Relaxed surfaces of NaTa2N3 (P-3m1)

Miller indices refer to the conventional cell with roughly a = 3.1 Å, c = 8.1 Å. A slab's termination, or an adsorbate's site, needn't be the most stable one. Unless it was free, the lattice is the bulk crystal's, which may come from another functional.

A (0001) slab (12 N, 4 Na and 8 Ta atoms), relaxed in RPBE with the first 13 atoms held:
24
Lattice="3.1639 0 0 0 5.48 0 0 0 31.4773" pbc="T T F"
Na 0 0.015 6.35
N 0 1.804 8.018
N 1.582 4.575 7.996
Ta 0 3.611 8.997
Ta 1.582 0.937 9.079
N 0 0 10.344
N 1.582 2.74 10.344
Ta 0 1.827 11.629
Ta 1.582 4.567 11.629
N 1.582 0.913 12.704
N 0 3.653 12.704
Na 0 0 14.489
Na 1.582 2.74 14.489
N 0 1.833 16.271
N 1.582 4.56 16.269
Ta 0 3.646 17.322
Ta 1.582 0.921 17.372
N 1.582 2.79 18.633
N 0 5.434 18.641
Ta 0 1.804 19.867
Ta 1.582 4.624 20.012
N 1.582 0.942 20.959
N 0 3.652 20.986
Na 1.582 2.71 22.622

A (0001) slab with O added as an adsorbate (24 N, 8 Na, 1 O and 16 Ta atoms), relaxed in RPBE with the first 26 atoms held:
49
Lattice="3.1639 5.48 0 -3.1639 5.48 0 0 0 31.4773" pbc="T T F"
Na 0 0.015 6.35
Na 0 5.495 6.35
N 0 1.804 8.018
N -1.582 4.575 7.996
N 1.582 4.575 7.996
N 0 7.284 8.018
Ta 0 3.611 8.997
Ta 0 9.091 8.997
Ta -1.582 6.417 9.079
Ta 1.582 6.417 9.079
N 0 0 10.344
N -1.582 2.74 10.344
N 1.582 2.74 10.344
N 0 5.48 10.344
Ta 0 1.827 11.629
Ta -1.582 4.567 11.629
Ta 1.582 4.567 11.629
Ta 0 7.307 11.629
N 0 3.653 12.704
N -1.582 6.393 12.704
N 1.582 6.393 12.704
N 0 9.133 12.704
Na 0 0 14.489
Na -1.582 2.74 14.489
Na 1.582 2.74 14.489
Na 0 5.48 14.489
N 0.008 1.869 16.272
N -1.555 4.568 16.266
N 1.573 4.556 16.349
N -0.015 7.313 16.263
Ta -1.632 6.365 17.139
Ta 0.077 3.693 17.331
Ta 1.499 6.461 17.538
Ta 0.008 9.017 17.5
N -3.063 5.547 18.579
N -0.12 5.52 18.581
N -1.605 8.118 18.58
N -1.488 2.856 18.663
Ta 0.053 7.313 19.826
Ta -0.159 1.78 19.957
Ta -1.675 4.574 20.021
N -0.019 3.677 20.918
N -1.65 6.371 20.925
N 0.039 9.115 21.158
N 1.558 6.506 21.258
Ta 1.543 4.556 21.691
Na -1.08 3.014 22.872
Na -0.926 7.276 22.926
O 1.266 4.067 23.465

A (0001) slab with O added as an adsorbate (24 N, 8 Na, 1 O and 16 Ta atoms), relaxed in RPBE with the first 26 atoms held:
49
Lattice="3.1639 5.48 0 -3.1639 5.48 0 0 0 31.4773" pbc="T T F"
Na 0 0.015 6.35
Na 0 5.495 6.35
N 0 1.804 8.018
N -1.582 4.575 7.996
N 1.582 4.575 7.996
N 0 7.284 8.018
Ta 0 3.611 8.997
Ta 0 9.091 8.997
Ta -1.582 6.417 9.079
Ta 1.582 6.417 9.079
N 0 0 10.344
N -1.582 2.74 10.344
N 1.582 2.74 10.344
N 0 5.48 10.344
Ta 0 1.827 11.629
Ta -1.582 4.567 11.629
Ta 1.582 4.567 11.629
Ta 0 7.307 11.629
N 0 3.653 12.704
N -1.582 6.393 12.704
N 1.582 6.393 12.704
N 0 9.133 12.704
Na 0 0 14.489
Na -1.582 2.74 14.489
Na 1.582 2.74 14.489
Na 0 5.48 14.489
N 0.012 1.845 16.266
N -1.582 4.561 16.256
N -0.012 7.325 16.266
N 1.582 4.534 16.383
Ta -1.582 6.338 17.135
Ta 0.025 3.58 17.409
Ta -0.025 9.06 17.409
Ta 1.582 6.44 17.546
N -3.043 5.544 18.584
N -0.121 5.544 18.584
N -1.582 8.119 18.586
N -1.582 2.893 18.667
Ta -0.121 1.82 19.88
Ta 0.121 7.3 19.88
Ta -1.582 4.658 20.033
N -0.038 3.678 21.024
N -1.582 6.4 20.954
N 0.038 9.158 21.024
N 1.582 6.507 21.225
Ta 1.582 4.567 21.689
Na -1.582 2.986 22.746
Na -1.582 7.245 23.096
O 1.582 4.128 23.488

A (0001) slab (24 N, 8 Na and 16 Ta atoms), relaxed in RPBE with the first 26 atoms held:
48
Lattice="3.1639 5.48 0 -3.1639 5.48 0 0 0 31.4773" pbc="T T F"
Na 0 0.015 6.35
Na 0 5.495 6.35
N 0 1.804 8.018
N -1.582 4.575 7.996
N 1.582 4.575 7.996
N 0 7.284 8.018
Ta 0 3.611 8.997
Ta 0 9.091 8.997
Ta -1.582 6.417 9.079
Ta 1.582 6.417 9.079
N 0 0 10.344
N -1.582 2.74 10.344
N 1.582 2.74 10.344
N 0 5.48 10.344
Ta 0 1.827 11.629
Ta -1.582 4.567 11.629
Ta 1.582 4.567 11.629
Ta 0 7.307 11.629
N 0 3.653 12.704
N -1.582 6.393 12.704
N 1.582 6.393 12.704
N 0 9.133 12.704
Na 0 0 14.489
Na -1.582 2.74 14.489
Na 1.582 2.74 14.489
Na 0 5.48 14.489
N 0.006 1.859 16.268
N -1.553 4.559 16.267
N 1.571 4.561 16.346
N -0.008 7.304 16.27
Ta -1.636 6.363 17.138
Ta 0.081 3.699 17.33
Ta 1.493 6.458 17.524
Ta 0.01 9.027 17.524
N -3.068 5.537 18.57
N -0.117 5.503 18.575
N -1.622 8.112 18.576
N -1.456 2.817 18.676
Ta 0.025 7.322 19.825
Ta -0.108 1.758 19.991
Ta -1.698 4.514 19.995
N -1.647 6.358 20.887
N -0.061 3.621 21.059
N 1.546 6.437 21.17
N 0.016 9.084 21.169
Ta 1.539 4.545 21.612
Na -1.435 2.824 22.921
Na -1.152 6.649 23.134
